Relaxed structures from a DFT study of Ge on Si's site next to interstitial F in SiO2 (P3221)

They can include metastable forms, forms that only their symmetry keeps from distorting, and reference structures, such as a clean host or a free molecule. Many lattices were held, and may come from another functional. Learned potentials proposed many of the starting structures, and made any amorphous part.

A supercell with the defect (1 F, 1 Ge, 96 O and 47 Si atoms, charge -1), relaxed in r2SCAN:
145
Lattice="-12.2981 4.2602 0 -2.4596 -12.7805 0 7.3788 4.2602 10.8321" pbc="T T T"
Si -6.044 -10.565 0.047
Si -8.498 2.318 0.007
Si -8.502 -6.274 0.068
O -2.178 -6.017 0.521
O -11.88 -5.925 0.533
O -9.541 -1.804 0.615
O -4.624 -1.791 0.623
O -11.998 2.464 0.637
O -7.03 2.515 0.649
O -4.582 -10.383 0.672
O -7.04 -6.052 0.71
O -12.018 -2.547 1.047
O -2.163 -2.546 1.122
O -9.507 -6.789 1.22
O -4.579 -6.73 1.208
O -7.079 -2.52 1.168
O -4.594 1.712 1.207
O -9.501 1.82 1.173
O -2.044 -10.981 1.285
Si -11.018 -6.508 1.75
Si -1.176 -6.533 1.685
Si -3.524 -10.793 1.84
Si -8.549 -2.288 1.795
Si -3.608 -2.275 1.786
Si -10.977 2.002 1.795
Si -6.057 1.984 1.825
Si -6.034 -6.531 1.873
O -11.585 -7.892 2.367
O -1.685 -7.887 2.378
O -11.437 0.58 2.406
O -6.535 -7.921 2.521
O -9.067 -3.666 2.451
O -4.136 -3.636 2.474
O -6.621 0.61 2.452
O -1.603 0.62 2.542
O -1.074 -5.395 2.836
O -3.528 -1.127 2.917
O -3.574 -9.637 2.993
O -10.942 -5.437 2.975
O -5.992 -5.401 3.031
O -8.49 -1.157 2.952
O 1.337 -1.156 2.977
O -5.981 3.102 2.99
Si -0.14 -4.279 3.524
Si -2.595 -8.494 3.558
Si -10.008 -4.292 3.609
Si -7.572 -0.003 3.608
Si -2.607 -0.009 3.632
Si -10.026 4.285 3.559
Si -7.509 -8.543 3.654
Si -5.062 -4.238 3.655
O -1.062 -3.102 4.121
O -3.494 -7.32 4.207
O -10.942 -3.14 4.245
O -8.521 1.147 4.222
O 1.351 1.158 4.245
O -8.45 -7.392 4.278
O -5.988 -3.084 4.294
O -3.575 1.117 4.269
O -1.618 -9.082 4.712
O 0.73 -4.906 4.736
O -9.057 3.676 4.709
O -9.062 -4.892 4.779
O -4.128 -4.855 4.821
O -1.768 -0.684 4.84
O -6.649 -0.601 4.791
O -4.15 3.607 4.838
Si -8.518 -6.262 5.432
Si -3.589 -6.256 5.412
Si 1.291 -6.266 5.394
Si -1.248 -2.112 5.388
Si -8.58 2.286 5.373
Si 1.338 2.314 5.371
Si -6.097 -1.964 5.463
Si -3.657 2.202 5.465
O -9.548 -1.745 6.022
O -7.122 2.501 6.026
O 2.811 2.506 6.004
O -7.054 -6.014 6.064
O -2.147 -6.018 6.091
O 0.161 -1.857 6.132
O -4.657 -1.685 6.122
O -2.203 2.409 6.129
O -2.311 -2.788 6.394
O -4.601 -6.844 6.525
O 2.686 -2.451 6.518
O 0.316 -6.755 6.586
O -7.12 -2.486 6.596
O -4.698 1.695 6.595
O 0.341 1.884 6.562
O -7.054 6.018 6.607
Si -6.049 -6.605 7.192
Si -1.132 -6.507 7.249
Si -3.641 -2.323 7.215
Si 1.258 -2.268 7.24
Si -8.58 -2.238 7.227
Si -6.161 1.977 7.222
Si 3.765 1.996 7.207
Si -1.105 2.037 7.251
O 3.187 -7.895 7.843
O 3.214 0.619 7.845
O -4.161 4.778 7.759
O -1.633 -7.893 7.9
O 0.844 -3.664 7.934
O -4.293 -3.625 7.898
O -6.773 0.659 7.893
O -1.435 0.65 7.976
O -3.121 -1.236 8.262
O -5.934 -5.59 8.427
O -1.053 -5.396 8.418
O 3.712 -5.384 8.393
O 1.331 -1.115 8.373
O -6.07 3.114 8.369
O 3.799 3.111 8.376
O -1.094 3.195 8.378
Si 2.283 -8.529 9.022
F -5.488 -1.36 8.96
Si -2.443 -0.03 9.036
Si 2.254 0.04 9.015
Si -5.076 4.225 8.973
Si -5.164 -4.324 9.076
Si -0.109 -4.272 9.09
Si 4.573 -4.186 9.071
Si -0.144 4.302 9.052
O 3.6 -2.957 9.535
O -3.476 1.089 9.586
O 1.317 1.214 9.608
O -5.966 5.397 9.628
O 1.345 -7.398 9.685
O -1.037 -3.113 9.715
O -1.072 5.455 9.676
O -6.297 -3.485 9.828
O -4.113 3.593 10.107
O -4.075 -4.831 10.178
O 3.142 -0.52 10.249
O 5.674 3.612 10.174
O 0.754 3.678 10.244
O 0.804 -4.906 10.264
O -1.601 -0.599 10.294
O 5.199 -4.67 10.478
Ge -6.092 -1.889 10.61
Si -3.598 2.205 10.749
Si 3.694 -1.944 10.794
Si 6.231 2.24 10.806
Si 1.283 2.272 10.831
